Relaxed structures: P63/mmc Zr(0001) on R-3m Bi2Te2Se(0001)

12 cells of Zr(0001) on 7 of Bi2Te2Se(0001), with [1-100] along [41-50]; the film is strained by +1.6% and +1.6% in the plane and −1.0% along its normal. The learned potential PET-MAD placed the film on the substrate, for up to three pairs of terminations. DFT then relaxed up to 6 Å on each side of the interface, with the rest of the substrate held and the rest of the film rigid, and the same atoms of each slab alone.

The interface (Bi42Se21Te42Zr60), relaxed in r2SCAN+rVV10:
165
Lattice="-2.1532 11.1881 0 -8.6126 -7.4588 0 0 0 53.76" pbc="T T F"
Te -6.451 -3.725 6.516
Te -8.604 0.005 6.516
Te -4.298 0.005 6.516
Te -10.757 3.734 6.516
Te -6.451 3.734 6.516
Te -2.145 3.734 6.516
Te -4.298 7.463 6.516
Bi -8.606 -2.481 8.271
Bi -4.3 -2.481 8.271
Bi -6.453 1.248 8.271
Bi -2.147 1.248 8.271
Bi -8.606 4.977 8.271
Bi -4.3 4.977 8.271
Bi -2.147 8.707 8.271
Se -8.608 -4.969 10.122
Se -6.455 -1.24 10.122
Se -2.148 -1.24 10.122
Se -8.608 2.49 10.122
Se -4.302 2.49 10.122
Se -6.455 6.219 10.122
Se -2.148 6.219 10.122
Bi -6.46 -3.729 11.958
Bi -8.613 0 11.958
Bi -4.306 0 11.958
Bi 0 0 11.958
Bi -6.46 3.729 11.958
Bi -2.153 3.729 11.958
Bi -4.306 7.459 11.958
Te -8.613 -2.486 13.717
Te -4.306 -2.486 13.717
Te -6.46 1.243 13.717
Te -2.153 1.243 13.717
Te -8.613 4.973 13.717
Te -4.306 4.973 13.717
Te -2.153 8.702 13.717
Te -8.613 -4.973 16.821
Te -6.46 -1.243 16.821
Te -2.153 -1.243 16.821
Te -8.613 2.486 16.821
Te -4.306 2.486 16.821
Te -6.46 6.216 16.821
Te -2.153 6.216 16.821
Bi -6.46 -3.729 18.58
Bi -8.613 0 18.58
Bi -4.306 0 18.58
Bi 0 0 18.58
Bi -6.46 3.729 18.58
Bi -2.153 3.729 18.58
Bi -4.306 7.459 18.58
Se -8.613 -2.486 20.427
Se -4.306 -2.486 20.427
Se -6.46 1.243 20.427
Se -2.153 1.243 20.427
Se -8.613 4.973 20.427
Se -4.306 4.973 20.427
Se -2.153 8.702 20.427
Bi -8.613 -4.973 22.273
Bi -6.46 -1.243 22.273
Bi -2.153 -1.243 22.273
Bi -8.613 2.486 22.273
Bi -4.306 2.486 22.273
Bi -6.46 6.216 22.273
Bi -2.153 6.216 22.273
Te -6.46 -3.729 24.032
Te -8.613 0 24.032
Te -4.306 0 24.032
Te 0 0 24.032
Te -6.46 3.729 24.032
Te -2.153 3.729 24.032
Te -4.306 7.459 24.032
Te -8.613 -2.486 27.136
Te -4.306 -2.486 27.136
Te -6.46 1.243 27.136
Te -2.153 1.243 27.136
Te -8.613 4.973 27.136
Te -4.306 4.973 27.136
Te -2.153 8.702 27.136
Bi -8.613 -4.973 28.895
Bi -6.46 -1.243 28.895
Bi -2.153 -1.243 28.895
Bi -8.613 2.486 28.895
Bi -4.306 2.486 28.895
Bi -6.46 6.216 28.895
Bi -2.153 6.216 28.895
Se -4.347 0.003 30.651
Se -2.195 3.81 30.671
Se -6.443 -3.72 30.76
Se -8.709 0.005 30.759
Se -4.321 7.521 30.804
Se -6.478 3.508 30.854
Se -10.689 3.676 30.863
Bi -8.744 -3.438 32.554
Bi -1.708 1.208 32.561
Bi -6.975 1.292 32.624
Bi -4.814 5.402 32.629
Bi -7.876 5.481 32.61
Bi -3.362 -1.725 32.652
Bi -9.988 1.67 32.89
Te -6.306 -3.63 34.875
Te -6.285 3.437 34.862
Te -8.364 -6.979 34.97
Te -8.625 -0.592 35.001
Te -2.178 3.806 34.96
Te -4.715 7.393 35.036
Te -4.36 0.036 35.073
Zr -4.395 4.52 36.934
Zr -7.91 -4.735 37.021
Zr -6.47 -1.56 37.01
Zr -2.435 1.744 36.959
Zr -7.941 4.076 37.112
Zr -5.536 1.598 37.183
Zr -6.7 6.907 37.175
Zr -3.204 -1.415 37.253
Zr -8.672 1.051 37.266
Zr -1.132 5.244 37.273
Zr -3.054 7.556 37.304
Zr -2.407 10.557 37.483
Zr -2.705 3.809 39.509
Zr -7.89 -2.943 39.584
Zr -4.827 -2.358 39.645
Zr -6.891 0.093 39.626
Zr -3.669 0.699 39.581
Zr -0.537 1.523 39.598
Zr -5.927 3.381 39.552
Zr -8.154 5.736 39.65
Zr -4.758 6.317 39.562
Zr -9.005 2.677 39.746
Zr -1.462 7.045 39.745
Zr -3.751 9.377 39.822
Zr -7.667 -4.813 42.189
Zr -6.59 -1.705 42.189
Zr -3.361 -1.084 42.189
Zr -8.743 0.781 42.189
Zr -5.514 1.403 42.189
Zr -2.284 2.024 42.189
Zr -7.667 3.889 42.189
Zr -4.437 4.51 42.189
Zr -1.207 5.132 42.189
Zr -6.59 6.997 42.189
Zr -3.361 7.618 42.189
Zr -2.284 10.726 42.189
Zr -8.028 -2.95 44.782
Zr -4.799 -2.329 44.782
Zr -6.952 0.158 44.782
Zr -3.722 0.779 44.782
Zr -0.492 1.401 44.782
Zr -9.105 2.644 44.782
Zr -5.875 3.265 44.782
Zr -2.646 3.887 44.782
Zr -8.028 5.752 44.782
Zr -4.799 6.373 44.782
Zr -1.569 6.995 44.782
Zr -3.722 9.481 44.782
Zr -7.666 -4.805 47.188
Zr -6.589 -1.698 47.188
Zr -3.36 -1.076 47.188
Zr -8.743 0.789 47.188
Zr -5.513 1.41 47.188
Zr -2.283 2.032 47.188
Zr -7.666 3.897 47.188
Zr -4.436 4.518 47.188
Zr -1.207 5.14 47.188
Zr -6.589 7.004 47.188
Zr -3.36 7.626 47.188
Zr -2.283 10.734 47.188

The strained slab of P63/mmc Zr(0001) alone (Zr60), relaxed in r2SCAN+rVV10:
60
Lattice="-2.1532 11.1881 0 -8.6126 -7.4588 0 0 0 23.04" pbc="T T F"
Zr -7.751 -4.759 6.542
Zr -6.674 -1.651 6.542
Zr -3.445 -1.029 6.542
Zr -8.828 0.835 6.542
Zr -5.598 1.457 6.542
Zr -2.368 2.078 6.542
Zr -7.751 3.943 6.542
Zr -4.521 4.565 6.542
Zr -1.292 5.186 6.542
Zr -6.674 7.051 6.542
Zr -3.445 7.673 6.542
Zr -2.368 10.78 6.542
Zr -8.11 -2.895 8.925
Zr -4.88 -2.273 8.925
Zr -7.033 0.213 8.925
Zr -3.804 0.835 8.925
Zr -0.574 1.456 8.925
Zr -9.187 2.7 8.925
Zr -5.957 3.321 8.925
Zr -2.727 3.943 8.925
Zr -8.11 5.807 8.925
Zr -4.88 6.429 8.925
Zr -1.651 7.05 8.925
Zr -3.804 9.537 8.925
Zr -7.753 -4.758 11.514
Zr -6.676 -1.65 11.514
Zr -3.447 -1.029 11.514
Zr -8.829 0.836 11.514
Zr -5.6 1.458 11.514
Zr -2.37 2.079 11.514
Zr -7.753 3.944 11.514
Zr -4.523 4.566 11.514
Zr -1.294 5.187 11.514
Zr -6.676 7.052 11.514
Zr -3.447 7.673 11.514
Zr -2.37 10.781 11.514
Zr -8.114 -2.895 14.107
Zr -4.885 -2.273 14.107
Zr -7.038 0.213 14.107
Zr -3.808 0.834 14.107
Zr -0.578 1.456 14.107
Zr -9.191 2.699 14.107
Zr -5.961 3.321 14.107
Zr -2.732 3.942 14.107
Zr -8.114 5.807 14.107
Zr -4.885 6.428 14.107
Zr -1.655 7.05 14.107
Zr -3.808 9.536 14.107
Zr -7.752 -4.75 16.512
Zr -6.676 -1.642 16.512
Zr -3.446 -1.021 16.512
Zr -8.829 0.844 16.512
Zr -5.599 1.465 16.512
Zr -2.369 2.087 16.512
Zr -7.752 3.952 16.512
Zr -4.522 4.573 16.512
Zr -1.293 5.195 16.512
Zr -6.676 7.059 16.512
Zr -3.446 7.681 16.512
Zr -2.369 10.789 16.512
